Relaxed point defects in NaMo3Te3 (P63/m)

Each is one defect in a periodic cell, named by the atoms that it adds and removes. Nearby atoms may have rearranged, and its site needn't be the most stable one. Unless it was free, the lattice is the bulk crystal's, which may come from another functional.

One interstitial H atom (HMo18Na6Te18), relaxed in r2SCAN+rVV10 with the lattice free:
43
Lattice="4.6389 8.0347 0 4.6389 -8.0347 0 0 0 -13.7621" pbc="T T T"
Mo 4.184 -6.6 -12.609
Na 4.621 -2.701 -12.631
Mo 8.216 -1.129 -12.609
Mo 1.463 -0.373 -12.609
Te 6.072 0.697 -12.641
Te 2.198 2.378 -12.641
Te 5.592 4.892 -12.641
Mo 7.743 0.339 -10.39
Mo 1.053 1.11 -10.39
Na 4.621 2.656 -10.365
Mo 5.066 6.518 -10.39
Te 3.663 -4.94 -10.325
Te 7.039 -2.411 -10.325
Te 3.16 -0.752 -10.325
H 9.26 -0.023 -9.193
Te 6.081 0.707 -8.061
Te 2.203 2.366 -8.061
Te 5.579 4.895 -8.061
Mo 4.176 -6.563 -7.996
Na 4.621 -2.701 -8.021
Mo 8.188 -1.155 -7.996
Mo 1.498 -0.384 -7.996
Mo 7.779 0.328 -5.777
Mo 1.026 1.084 -5.777
Na 4.621 2.656 -5.755
Mo 5.057 6.555 -5.777
Te 3.65 -4.937 -5.745
Te 7.043 -2.424 -5.745
Te 3.169 -0.742 -5.745
Te 6.077 0.694 -3.471
Te 2.194 2.376 -3.471
Te 5.591 4.897 -3.471
Mo 4.184 -6.602 -3.429
Na 4.621 -2.701 -3.424
Mo 8.218 -1.128 -3.429
Mo 1.46 -0.372 -3.429
Te 3.65 -4.942 -1.153
Te 7.047 -2.421 -1.153
Te 3.165 -0.739 -1.153
Mo 7.781 0.327 -1.195
Mo 1.023 1.083 -1.195
Na 4.621 2.656 -1.2
Mo 5.058 6.557 -1.195
